Relaxed structures: R-3m NaYS2(10-14) on Ia-3 La2O3(110)

6 cells of NaYS2(10-14) on 2 of La2O3(110), with [1-210] along [001]; the film is strained by +0.3% and −4.6% in the plane and +1.0% along its normal. The learned potential PET-MAD placed the film on the substrate, for up to three pairs of terminations. DFT then relaxed up to 6 Å on each side of the interface, with the rest of the substrate held and the rest of the film rigid, and the same atoms of each slab alone.

The interface (80 La, 42 Na, 120 O, 84 S and 42 Y atoms), relaxed in r2SCAN+rVV10:
368
Lattice="6.5441 9.2548 0 -13.0883 9.2548 0 0 0 51.2" pbc="T T F"
La 1.867 5.608 6.644
La -1.405 14.863 6.644
O -3.95 8.563 6.741
O 5.866 8.563 6.741
O -7.515 10.188 6.695
O 2.301 10.188 6.695
O -5.606 5.542 6.827
O -8.879 14.797 6.827
O -0.43 5.976 6.935
La -1.835 7.83 6.852
La -8.379 12.456 6.884
La 1.437 12.456 6.884
O -3.702 15.231 6.935
La -5.107 17.085 6.852
O 2.182 3.456 7.048
La -5.23 10.528 7.047
La 4.586 10.528 7.047
O -1.09 12.711 7.048
O -2.876 3.511 7.142
O -6.148 12.766 7.142
La -5.065 7.072 8.443
La 4.751 7.072 8.443
O -10.645 9.176 8.36
O -0.828 9.176 8.36
O -7.581 6.875 8.525
O 2.235 6.875 8.525
O -0.577 2.401 8.67
La -1.573 4.601 8.665
La -8.212 9.248 8.716
La 1.604 9.248 8.716
O -3.849 11.656 8.67
La -4.845 13.856 8.665
O -2.661 6.83 8.766
O -5.933 16.084 8.766
O -5.814 9.372 9.012
O 4.002 9.372 9.012
La -11.321 11.447 8.978
La -1.505 11.446 8.978
O -8.82 11.604 8.997
O 0.996 11.604 8.997
O -2.71 3.474 10.588
O -5.479 5.976 10.578
La -1.453 7.955 10.556
O -5.982 12.729 10.588
O -8.751 15.23 10.578
La -4.725 17.21 10.556
O -0.543 5.659 10.699
O -3.815 14.914 10.699
La -1.475 1.429 10.754
O 2.224 3.686 10.827
La -7.994 6.041 10.755
La 1.822 6.041 10.755
La -4.747 10.683 10.754
O -1.048 12.94 10.827
O -8.95 8.359 10.89
O 0.866 8.359 10.89
O -12.203 10.138 10.905
O -2.386 10.138 10.905
La -5.077 3.617 10.963
La -8.349 12.872 10.963
O -5.649 9.246 12.435
O 4.167 9.246 12.435
La -1.823 4.759 12.507
O -2.488 7.166 12.525
La -5.095 14.014 12.507
O -5.76 16.421 12.525
O -9.032 11.274 12.646
O 0.784 11.274 12.646
La 1.636 2.314 12.735
La -4.908 6.941 12.735
La 4.908 6.941 12.735
La -1.636 11.569 12.735
O -0.784 2.609 12.825
O -4.056 11.863 12.825
O -7.328 6.716 12.946
O 2.488 6.716 12.946
O -4.167 4.636 13.036
La -7.994 9.123 12.964
La 1.822 9.123 12.964
O -7.439 13.891 13.036
La -1.45 1.025 14.511
La -4.722 10.28 14.511
O 2.377 3.726 14.582
O -0.895 5.52 14.596
O -0.895 12.981 14.582
O -4.167 14.775 14.596
La -1.822 7.834 14.739
O -12.047 10.208 14.671
O -2.231 10.208 14.671
La -8.367 12.462 14.739
La 1.45 12.462 14.739
La -5.095 17.089 14.739
O -9.265 8.241 14.807
O 0.551 8.241 14.807
O -4.313 7.937 14.882
O 5.503 7.937 14.882
O -7.095 10.424 14.897
O 2.721 10.424 14.897
La -8.367 5.916 14.967
La 1.45 5.916 14.967
O -4.056 4.558 16.442
O -7.328 13.812 16.442
O -1.041 2.271 16.532
La 1.45 2.446 16.514
O -4.313 11.525 16.532
La -1.822 11.7 16.514
La -1.636 4.627 16.743
O -7.095 7.071 16.653
O 2.721 7.071 16.653
La -8.18 9.255 16.743
La 1.636 9.255 16.743
La -4.908 13.882 16.743
O -9.265 11.438 16.832
O 0.551 11.438 16.832
O 0.784 4.697 17.043
La -4.722 6.809 16.971
O -2.231 6.984 16.953
O -2.488 13.952 17.043
La -7.994 16.064 16.971
O -5.503 16.239 16.953
La -4.722 3.339 18.518
La -7.994 12.594 18.518
O -9.265 8.085 18.589
O 0.551 8.085 18.589
O -12.047 10.572 18.604
O -2.231 10.572 18.604
La -1.45 1.42 18.747
La -7.994 6.048 18.747
La 1.822 6.048 18.747
O -7.095 10.269 18.679
O 2.721 10.269 18.679
La -4.722 10.675 18.747
O -4.314 8.302 18.814
O 5.503 8.302 18.814
O -2.377 3.735 18.889
O -5.649 5.528 18.904
O -5.649 12.99 18.889
O -8.921 14.783 18.904
La -11.639 8.23 18.975
La -1.822 8.23 18.975
O 0.911 4.629 20.429
O -2.433 13.847 20.418
La -8.341 9.43 20.542
La 1.422 9.392 20.528
O 0.745 11.773 20.49
O -8.987 11.828 20.592
La 1.669 2.366 20.708
O -2.482 6.667 20.68
O -5.726 15.904 20.662
La -4.887 6.975 20.751
O -7.341 7.277 20.83
O 2.52 7.256 20.809
La -1.661 11.531 20.752
La -8.18 16.15 20.753
O -0.738 2.098 20.921
La -1.429 4.537 20.917
O -4.094 11.271 20.971
La -4.752 13.667 20.982
O -0.926 9.232 21.065
O -10.715 9.274 21.214
La 1.865 5.683 22.527
La -1.462 14.894 22.482
O -5.529 5.587 22.569
O 2.323 10.223 22.6
O -8.795 14.793 22.617
O -4.126 8.288 22.694
O 5.727 8.251 22.675
O -7.528 10.15 22.665
La 1.476 12.524 22.72
La -5.085 17.032 22.726
O -2.682 3.659 22.764
O -0.988 12.587 22.827
O -5.992 12.771 22.832
O 2.236 3.268 22.886
O -0.533 5.864 22.881
La -1.795 7.9 22.89
La 4.689 10.494 22.936
O -3.903 15.03 22.922
La -8.366 12.463 22.952
La -5.105 10.454 23.132
O 2.33 7.101 24.281
O -0.684 9.519 24.279
O -0.548 2.471 24.46
La -1.535 4.581 24.544
O -7.606 6.759 24.452
La -5.178 6.97 24.506
O -3.644 11.766 24.451
La 4.642 7.101 24.554
La -8.214 8.982 24.65
La 1.712 9.246 24.721
La -11.439 11.13 24.661
La -4.856 13.741 24.68
O 4.02 9.347 24.825
La -1.405 11.55 24.834
O -10.994 8.799 24.907
O -5.945 9.082 24.9
O -2.801 6.573 25.002
O -9.126 11.323 25.083
O 1.163 12.212 25.051
O -6.791 14.825 25.228
Na -1.593 1.307 26.642
Y -4.843 3.502 27.077
S 0.096 7.173 27.059
Y -11.196 8.349 27.126
S -6.32 11.983 27.072
Na -7.992 6.1 27.223
Y -2.575 6.765 27.194
S -2.167 4.058 27.3
Na -5.759 9.261 27.278
Y -8.926 11.516 27.277
S -4.145 14.959 27.281
S -5.261 6.269 27.4
S -2.972 9.457 27.445
S -9.574 14.157 27.416
Y -6.874 14.58 27.399
S -7.378 17.237 27.441
S -8.56 8.841 27.481
S 2.201 10.176 27.504
S -11.715 11.069 27.472
S -0.948 12.386 27.583
Na 0.676 4.537 27.687
Na 2.829 7.527 27.691
Na -3.714 12.159 27.694
Y -0.347 9.653 27.832
S -11.296 8.373 30.04
S -4.799 3.699 30.078
S -2.59 6.796 30.065
S -9.097 11.47 30.119
Na -2.018 4.029 30.188
Y -5.232 6.327 30.212
Na -6.337 11.791 30.207
S -6.922 14.554 30.179
Na -4.135 14.903 30.215
Y -7.392 17.219 30.233
S -7.899 5.933 30.334
Na 0.186 7.074 30.333
Na -8.532 8.706 30.268
S -5.737 9.009 30.319
Y -3.121 9.421 30.282
Na 2.45 10.272 30.315
Y -11.751 10.988 30.258
Y -0.866 12.562 30.323
Y -9.568 14.092 30.256
S -1.326 1.336 30.36
S 0.835 4.403 30.37
S 3.003 7.495 30.38
S -0.413 9.836 30.378
S -3.548 12.1 30.386
S -5.266 6.397 33.02
S -3.085 9.482 33.02
S -11.81 11.024 33.02
S -0.903 12.567 33.02
S -9.629 14.109 33.02
S -7.447 17.194 33.02
Y -1.386 1.333 33.103
Na -4.659 3.648 33.103
Y 0.796 4.418 33.103
Y -7.93 5.96 33.103
Na -2.477 6.733 33.103
Y 2.977 7.502 33.103
Na -11.203 8.276 33.103
Y -5.748 9.045 33.103
Na -0.296 9.818 33.103
Na -9.022 11.361 33.103
Y -3.567 12.13 33.103
Na -6.84 14.445 33.103
S -1.87 3.986 33.187
S 0.311 7.071 33.187
S -8.414 8.613 33.187
S 2.493 10.156 33.187
S -6.233 11.698 33.187
S -4.052 14.783 33.187
S -1.418 1.362 35.859
Y -1.901 4.011 35.943
S 0.763 4.447 35.859
S -7.962 5.99 35.859
Na -5.174 6.326 35.943
Y 0.281 7.095 35.943
S 2.944 7.532 35.859
Y -8.445 8.638 35.943
S -5.781 9.075 35.859
Na -2.992 9.411 35.943
Y 2.462 10.18 35.943
Na -11.718 10.954 35.943
Y -6.263 11.723 35.943
S -3.6 12.159 35.859
Na -0.811 12.496 35.943
Na -9.537 14.039 35.943
Y -4.082 14.808 35.943
Na -7.355 17.123 35.943
S -4.567 3.579 36.027
S -2.385 6.664 36.027
S -11.111 8.206 36.027
S -0.204 9.748 36.027
S -8.929 11.291 36.027
S -6.748 14.376 36.027
S -1.933 4.04 38.699
S 0.248 7.125 38.699
S -8.477 8.668 38.699
S 2.429 10.21 38.699
S -6.296 11.752 38.699
S -4.115 14.837 38.699
Na -1.326 1.292 38.782
Y -4.597 3.603 38.782
Na 0.855 4.377 38.782
Na -7.87 5.919 38.782
Y -2.416 6.688 38.782
Na 3.037 7.461 38.782
Y -11.141 8.231 38.782
Na -5.689 9.004 38.782
Y -0.234 9.773 38.782
Y -8.96 11.316 38.782
Na -3.507 12.089 38.782
Y -6.778 14.401 38.782
S -5.082 6.256 38.867
S -2.9 9.341 38.867
S -11.626 10.884 38.867
S -0.719 12.426 38.867
S -9.444 13.969 38.867
S -7.263 17.054 38.867
S -4.624 3.623 41.535
S -2.443 6.708 41.535
S -11.168 8.251 41.535
S -0.261 9.793 41.535
S -8.987 11.335 41.535
S -6.806 14.42 41.535
S -1.235 1.227 41.647
Na -1.852 3.976 41.645
S 0.946 4.312 41.647
S -7.78 5.854 41.647
Y -5.093 6.268 41.636
Na 0.329 7.061 41.645
S 3.127 7.397 41.647
Na -8.397 8.603 41.645
S -5.598 8.939 41.647
Y -2.912 9.353 41.636
Na 2.51 10.145 41.645
Y -11.637 10.895 41.636
Na -6.215 11.688 41.645
S -3.417 12.024 41.647
Y -0.73 12.438 41.636
Y -9.456 13.98 41.636
Na -4.034 14.773 41.645
Y -7.274 17.065 41.636
Y -1.345 1.305 44.3
Y 0.836 4.39 44.3
Y -7.889 5.932 44.3
Y 3.018 7.475 44.3
Y -5.708 9.017 44.3
Y -3.526 12.102 44.3
S -5.198 6.343 44.378
S -3.016 9.428 44.378
S -11.742 10.971 44.378
S -0.835 12.513 44.378
S -9.56 14.056 44.378
S -7.379 17.141 44.378
Na -4.517 3.549 44.464
Na -2.336 6.633 44.464
Na -11.061 8.176 44.464
Na -0.154 9.718 44.464
Na -8.88 11.261 44.464
Na -6.698 14.346 44.464
S -1.731 3.893 44.607
S 0.451 6.977 44.607
S -8.275 8.52 44.607
S 2.632 10.062 44.607
S -6.094 11.605 44.607
S -3.912 14.69 44.607

The strained slab of R-3m NaYS2(10-14) alone (42 Na, 84 S and 42 Y atoms), relaxed in r2SCAN+rVV10:
168
Lattice="6.5441 9.2548 0 -13.0883 9.2548 0 0 0 30.72" pbc="T T F"
S -2.058 4.133 6.695
S 0.124 7.218 6.695
S -8.602 8.761 6.695
S 2.305 10.303 6.695
S -6.42 11.846 6.695
S -4.239 14.931 6.695
Na -1.458 1.398 6.835
Na 0.723 4.483 6.835
Na -8.002 6.025 6.835
Na 2.904 7.567 6.835
Na -5.821 9.11 6.835
Na -3.64 12.195 6.835
S -5.139 6.313 6.921
S -2.957 9.398 6.921
S -11.683 10.94 6.921
S -0.776 12.483 6.921
S -9.501 14.025 6.921
S -7.32 17.11 6.921
Y -4.629 3.635 7.006
Y -2.448 6.72 7.006
Y -11.173 8.263 7.006
Y -0.266 9.805 7.006
Y -8.992 11.348 7.006
Y -6.81 14.433 7.006
S -4.741 3.716 9.658
Na -1.943 4.052 9.656
Y -5.245 6.385 9.665
S -2.559 6.801 9.658
Na 0.238 7.137 9.656
S -11.285 8.343 9.658
Na -8.488 8.68 9.656
Y -3.064 9.47 9.665
S -0.378 9.886 9.658
Na 2.419 10.222 9.656
Y -11.789 11.013 9.665
S -9.103 11.428 9.658
Na -6.306 11.765 9.656
Y -0.883 12.555 9.665
Y -9.608 14.098 9.665
S -6.922 14.513 9.658
Na -4.125 14.85 9.656
Y -7.427 17.183 9.665
S -1.351 1.32 9.768
S 0.831 4.405 9.768
S -7.895 5.947 9.768
S 3.012 7.49 9.768
S -5.713 9.032 9.768
S -3.532 12.117 9.768
S -5.258 6.399 12.437
S -3.077 9.484 12.437
S -11.803 11.026 12.437
S -0.896 12.569 12.437
S -9.621 14.111 12.437
S -7.44 17.196 12.437
Y -1.378 1.335 12.52
Na -4.651 3.651 12.52
Y 0.803 4.42 12.52
Y -7.922 5.962 12.52
Na -2.47 6.736 12.52
Y 2.985 7.505 12.52
Na -11.195 8.278 12.52
Y -5.741 9.047 12.52
Na -0.288 9.82 12.52
Na -9.014 11.363 12.52
Y -3.559 12.132 12.52
Na -6.833 14.448 12.52
S -1.863 3.988 12.605
S 0.319 7.073 12.605
S -8.407 8.615 12.605
S 2.5 10.158 12.605
S -6.225 11.7 12.605
S -4.044 14.785 12.605
S -1.411 1.365 15.277
S 0.771 4.449 15.277
S -7.955 5.992 15.277
S 2.952 7.534 15.277
S -5.773 9.077 15.277
S -3.592 12.162 15.277
S -4.559 3.581 15.444
Y -1.893 4.013 15.36
Na -5.166 6.328 15.36
S -2.378 6.666 15.444
Y 0.288 7.098 15.36
S -11.103 8.208 15.444
Y -8.437 8.64 15.36
Na -2.985 9.413 15.36
S -0.196 9.751 15.444
Y 2.47 10.183 15.36
Na -11.71 10.956 15.36
S -8.922 11.293 15.444
Y -6.256 11.725 15.36
Na -0.803 12.498 15.36
Na -9.529 14.041 15.36
S -6.74 14.378 15.444
Y -4.074 14.81 15.36
Na -7.348 17.126 15.36
S -1.926 4.042 18.116
S 0.256 7.127 18.116
S -8.47 8.67 18.116
S 2.437 10.212 18.116
S -6.288 11.755 18.116
S -4.107 14.84 18.116
Na -1.318 1.294 18.199
Y -4.589 3.606 18.2
Na 0.863 4.379 18.199
Na -7.863 5.921 18.199
Y -2.408 6.691 18.2
Na 3.044 7.464 18.199
Y -11.133 8.233 18.2
Na -5.681 9.006 18.199
Y -0.227 9.776 18.2
Y -8.952 11.318 18.2
Na -3.5 12.091 18.199
Y -6.771 14.403 18.2
S -5.074 6.259 18.284
S -2.893 9.344 18.284
S -11.618 10.886 18.284
S -0.711 12.429 18.284
S -9.437 13.971 18.284
S -7.255 17.056 18.284
S -4.617 3.625 20.952
S -2.435 6.71 20.952
S -11.161 8.253 20.952
S -0.254 9.795 20.952
S -8.979 11.338 20.952
S -6.798 14.423 20.952
S -1.228 1.229 21.064
Na -1.845 3.978 21.063
S 0.954 4.314 21.064
S -7.772 5.857 21.064
Y -5.085 6.27 21.053
Na 0.337 7.063 21.063
S 3.135 7.399 21.064
Na -8.389 8.605 21.063
S -5.591 8.942 21.064
Y -2.904 9.355 21.053
Na 2.518 10.148 21.063
Y -11.63 10.897 21.053
Na -6.208 11.69 21.063
S -3.409 12.027 21.064
Y -0.723 12.44 21.053
Y -9.448 13.982 21.053
Na -4.026 14.775 21.063
Y -7.267 17.067 21.053
Y -1.337 1.307 23.717
Y 0.844 4.392 23.717
Y -7.882 5.934 23.717
Y 3.025 7.477 23.717
Y -5.7 9.019 23.717
Y -3.519 12.104 23.717
S -5.19 6.346 23.796
S -3.009 9.431 23.796
S -11.734 10.973 23.796
S -0.827 12.515 23.796
S -9.553 14.058 23.796
S -7.371 17.143 23.796
Na -4.509 3.551 23.881
Na -2.328 6.636 23.881
Na -11.053 8.178 23.881
Na -0.147 9.721 23.881
Na -8.872 11.263 23.881
Na -6.691 14.348 23.881
S -1.723 3.895 24.025
S 0.458 6.98 24.025
S -8.267 8.522 24.025
S 2.639 10.065 24.025
S -6.086 11.607 24.025
S -3.905 14.692 24.025

The interface (80 La, 42 Na, 120 O, 84 S and 42 Y atoms), relaxed in r2SCAN+rVV10:
368
Lattice="6.5441 9.2548 0 -13.0883 9.2548 0 0 0 51.2" pbc="T T F"
O 0.89 4.561 6.644
O -2.382 13.815 6.644
La -8.377 9.527 6.7
La 1.439 9.527 6.7
O -8.988 11.761 6.712
O 0.828 11.761 6.712
O -2.701 6.402 6.844
O -5.974 15.656 6.844
La 1.665 2.4 6.932
La -4.869 6.988 6.905
O -7.165 7.501 6.924
O 2.652 7.501 6.924
La -1.607 11.655 6.932
La -8.14 16.243 6.905
La -1.365 4.477 7.091
La -4.638 13.732 7.091
O -0.659 2.122 7.181
O -3.931 11.377 7.181
O -10.521 9.3 7.255
O -0.705 9.3 7.255
La -8 5.77 8.421
La 1.816 5.771 8.421
O -5.491 5.663 8.628
O -4.188 8.332 8.587
O 5.628 8.331 8.587
O -8.764 14.918 8.628
La -1.796 7.83 8.71
O -7.461 10.192 8.674
O 2.355 10.192 8.674
La -5.069 17.084 8.71
La -8.335 12.527 8.807
La 1.481 12.527 8.807
O -2.686 3.611 8.903
O -0.551 5.779 8.904
O -5.958 12.866 8.903
O -3.823 15.034 8.904
La -1.785 1.32 9.018
O 2.262 3.368 8.952
La -5.057 10.575 9.018
O -1.01 12.623 8.952
O -10.604 9.168 10.502
O -0.788 9.168 10.502
O -7.58 6.903 10.567
O 2.236 6.903 10.567
La -5.093 7.082 10.599
La 4.723 7.082 10.599
O -0.532 2.456 10.725
O -3.804 11.711 10.725
La -1.616 4.638 10.805
La -8.191 9.261 10.805
La 1.626 9.261 10.805
La -4.888 13.893 10.805
O -2.722 6.813 10.855
O -5.994 16.067 10.855
La -11.262 11.44 11.015
La -1.446 11.44 11.015
O -8.776 11.613 11.015
O 1.04 11.613 11.015
O -5.745 9.308 11.098
O 4.071 9.308 11.098
O -2.721 3.458 12.627
O -5.503 5.945 12.642
La -11.266 7.966 12.556
La -1.45 7.966 12.556
O -5.993 12.713 12.627
O -8.775 15.2 12.642
O -0.551 5.642 12.717
O -3.823 14.896 12.717
La -1.45 1.42 12.785
La -7.994 6.048 12.785
La 1.822 6.048 12.785
La -4.722 10.675 12.785
O 2.231 3.675 12.853
O -8.921 8.362 12.927
O 0.895 8.362 12.927
O -12.193 10.156 12.942
O -2.377 10.156 12.942
O -1.041 12.929 12.853
La -5.095 3.602 13.013
La -8.367 12.857 13.013
O -5.649 9.246 14.488
O 4.167 9.246 14.488
La -1.823 4.759 14.56
O -2.488 7.166 14.578
La -5.095 14.014 14.56
O -5.76 16.421 14.578
O -9.032 11.274 14.699
O 0.784 11.274 14.699
La 1.636 2.314 14.788
La -4.908 6.941 14.788
La 4.908 6.941 14.788
La -1.636 11.569 14.788
O -0.784 2.609 14.878
O -4.056 11.863 14.878
O -7.328 6.716 14.999
O 2.488 6.716 14.999
La -7.994 9.123 15.017
La 1.822 9.123 15.017
O -4.167 4.636 15.089
O -7.439 13.891 15.089
La -1.45 1.025 16.564
O 2.377 3.726 16.635
O -0.895 5.52 16.649
La -4.722 10.28 16.564
O -0.895 12.981 16.635
O -4.167 14.775 16.649
O -12.047 10.208 16.724
O -2.231 10.208 16.724
La -1.822 7.834 16.792
La -8.367 12.462 16.792
La 1.45 12.462 16.792
La -5.095 17.089 16.792
O -4.313 7.937 16.935
O 5.503 7.937 16.935
O -9.265 8.241 16.86
O 0.551 8.241 16.86
O -7.095 10.424 16.95
O 2.721 10.424 16.95
La -8.367 5.916 17.02
La 1.45 5.916 17.02
O -4.056 4.558 18.496
O -7.328 13.812 18.496
O -1.041 2.271 18.585
La 1.45 2.446 18.567
O -4.313 11.525 18.585
La -1.822 11.7 18.567
O -7.095 7.071 18.706
O 2.721 7.071 18.706
La -1.636 4.627 18.796
La -8.18 9.255 18.796
La 1.636 9.255 18.796
La -4.908 13.882 18.796
O -9.265 11.438 18.885
O 0.551 11.438 18.885
La -4.722 6.809 19.024
O -2.231 6.984 19.006
La -7.994 16.064 19.024
O -5.503 16.239 19.006
O 0.784 4.697 19.096
O -2.488 13.952 19.096
La 1.811 12.594 20.549
O -9.3 8.03 20.591
O 0.567 8.057 20.638
O -12.073 10.456 20.592
La -7.965 12.603 20.575
La -1.486 1.375 20.74
O -7.076 10.292 20.705
O 2.7 10.251 20.722
O -2.213 10.666 20.703
La -7.977 6.016 20.772
La 1.863 6.052 20.812
O -4.295 8.377 20.806
La -4.691 10.737 20.811
O -2.391 3.725 20.894
O -5.596 5.559 20.978
O 5.444 8.238 20.996
La -1.807 8.313 20.963
O -5.61 13.034 20.972
La -5.149 17.405 21.029
O -8.876 14.799 21.072
O 0.996 4.549 22.491
La -8.39 9.349 22.486
O -9.109 11.756 22.499
O 0.716 11.81 22.509
O -2.332 13.863 22.542
La 1.453 9.383 22.605
O -2.505 6.768 22.652
La -11.489 11.472 22.749
La -4.896 7.067 22.772
O -7.293 7.274 22.757
O -5.886 15.859 22.818
O -0.782 2.082 22.871
La -1.417 4.6 22.901
La -1.612 11.598 22.939
La 4.842 6.884 23
O 2.502 7.196 22.956
O -10.729 9.183 23.051
O -0.89 9.301 23.055
O -4.016 11.282 23.083
La -4.725 13.735 23.176
O 2.512 10.39 24.413
La -7.981 5.781 24.473
O -7.403 10.06 24.49
O -2.593 3.663 24.577
La 1.7 5.48 24.561
O -6.128 12.634 24.642
La 1.626 12.63 24.578
O -5.445 5.77 24.666
O -0.502 6.056 24.654
La -1.762 7.889 24.676
La -8.393 12.292 24.686
La -5.023 17.061 24.715
La -1.87 1.377 24.768
O -4.144 8.265 24.847
O -3.71 15.232 24.813
La -5.247 10.482 24.915
O 2.003 2.945 25.011
O -0.815 12.861 25.038
O -9.061 14.597 25.034
O 5.826 8.528 25.057
Y -4.931 6.783 26.547
Na -1.739 4.566 26.7
S -0.373 10.109 26.763
Y -11.38 11.65 27.11
Y -0.719 12.797 27.239
S -7.594 6.357 27.349
S -10.985 8.979 27.269
Y -9.085 14.697 27.317
S -6.5 15.175 27.273
Na -3.802 15.199 27.343
S -4.616 4.076 27.355
S 3.265 8.051 27.441
Y 5.947 8.469 27.366
Na -8.226 9.215 27.41
S -3.379 12.326 27.421
S -1.028 1.929 27.456
S 1.223 5.024 27.474
S -2.385 7.119 27.452
S -8.733 11.993 27.501
S -5.456 9.405 27.591
Na 2.395 10.632 27.598
Na -6.074 12.511 27.639
Na 0.43 7.62 27.658
Y -2.792 9.704 27.802
S 1.57 2.289 30.067
S 3.784 5.379 30.137
S 5.926 8.475 30.137
S -0.671 12.967 30.056
Na -4.368 4.175 30.153
Y 1.12 4.9 30.235
Y -7.581 6.387 30.198
S -5.009 6.854 30.201
Y 3.284 8.002 30.247
Na -10.921 8.792 30.175
Na -6.529 14.981 30.22
Y -1.065 1.869 30.253
Na -2.256 7.106 30.311
S -8.147 9.053 30.33
Y -5.512 9.435 30.326
S -2.783 9.915 30.346
S 2.781 10.662 30.344
Na -8.764 11.856 30.294
Y -3.315 12.612 30.266
S -3.74 15.246 30.303
S -1.547 4.479 30.353
S 0.596 7.583 30.365
Na 0.01 10.307 30.387
S -5.956 12.152 30.373
S -1.129 1.838 33.013
S 1.052 4.923 33.013
S -7.673 6.465 33.013
S 3.233 8.008 33.013
S -5.492 9.55 33.013
S -3.311 12.635 33.013
Y -1.612 4.486 33.096
Na -4.885 6.802 33.096
Y 0.57 7.571 33.096
Y -8.156 9.113 33.096
Na -2.703 9.886 33.096
Y 2.751 10.656 33.096
Na -11.429 11.429 33.096
Y -5.974 12.198 33.096
Na -0.522 12.972 33.096
Na -9.248 14.514 33.096
Y -3.793 15.283 33.096
Na -7.066 17.599 33.096
S -4.278 4.054 33.18
S -2.096 7.139 33.18
S -10.822 8.681 33.18
S 0.085 10.224 33.18
S -8.64 11.767 33.18
S -6.459 14.851 33.18
Na -1.037 1.767 35.935
Y -4.308 4.079 35.935
S -1.644 4.516 35.852
Na 1.144 4.852 35.935
Na -7.581 6.394 35.935
Y -2.127 7.164 35.935
S 0.537 7.601 35.852
Na 3.326 7.937 35.935
Y -10.852 8.706 35.935
S -8.188 9.143 35.852
Na -5.4 9.479 35.935
Y 0.055 10.249 35.935
S 2.718 10.685 35.852
Y -8.671 11.791 35.935
S -6.007 12.228 35.852
Na -3.219 12.564 35.935
Y -6.489 14.876 35.935
S -3.826 15.313 35.852
S -4.793 6.732 36.02
S -2.611 9.817 36.02
S -11.337 11.359 36.02
S -0.43 12.902 36.02
S -9.155 14.444 36.02
S -6.974 17.529 36.02
S -4.341 4.109 38.692
S -2.159 7.193 38.692
S -10.885 8.736 38.692
S 0.022 10.278 38.692
S -8.703 11.821 38.692
S -6.522 14.906 38.692
Na -1.552 4.445 38.775
Y -4.823 6.757 38.775
Na 0.629 7.53 38.775
Na -8.096 9.072 38.775
Y -2.642 9.842 38.775
Na 2.811 10.615 38.775
Y -11.367 11.384 38.775
Na -5.915 12.157 38.775
Y -0.46 12.927 38.775
Y -9.186 14.469 38.775
Na -3.733 15.242 38.775
Y -7.004 17.554 38.775
S -0.945 1.698 38.859
S 1.236 4.782 38.859
S -7.489 6.325 38.859
S 3.418 7.867 38.859
S -5.308 9.41 38.859
S -3.126 12.495 38.859
S -4.85 6.776 41.528
S -2.669 9.861 41.528
S -11.394 11.404 41.528
S -0.488 12.946 41.528
S -9.213 14.489 41.528
S -7.032 17.574 41.528
Y -0.956 1.709 41.629
Na -4.26 4.044 41.638
S -1.461 4.38 41.64
Y 1.225 4.794 41.629
Y -7.5 6.336 41.629
Na -2.078 7.129 41.638
S 0.72 7.465 41.64
Y 3.406 7.878 41.629
Na -10.804 8.671 41.638
S -8.006 9.008 41.64
Y -5.319 9.421 41.629
Na 0.103 10.214 41.638
S 2.901 10.55 41.64
Na -8.623 11.756 41.638
S -5.824 12.093 41.64
Y -3.138 12.506 41.629
Na -6.441 14.841 41.638
S -3.643 15.178 41.64
Y -1.571 4.458 44.293
Y 0.61 7.543 44.293
Y -8.115 9.085 44.293
Y 2.792 10.628 44.293
Y -5.934 12.17 44.293
Y -3.753 15.255 44.293
S -1.061 1.784 44.371
S 1.121 4.869 44.371
S -7.605 6.412 44.371
S 3.302 7.954 44.371
S -5.424 9.497 44.371
S -3.242 12.582 44.371
Na -4.743 6.702 44.457
Na -2.562 9.787 44.457
Na -11.287 11.329 44.457
Na -0.38 12.872 44.457
Na -9.106 14.414 44.457
Na -6.924 17.499 44.457
S -4.138 3.961 44.6
S -1.957 7.046 44.6
S -10.682 8.588 44.6
S 0.224 10.131 44.6
S -8.501 11.673 44.6
S -6.32 14.758 44.6
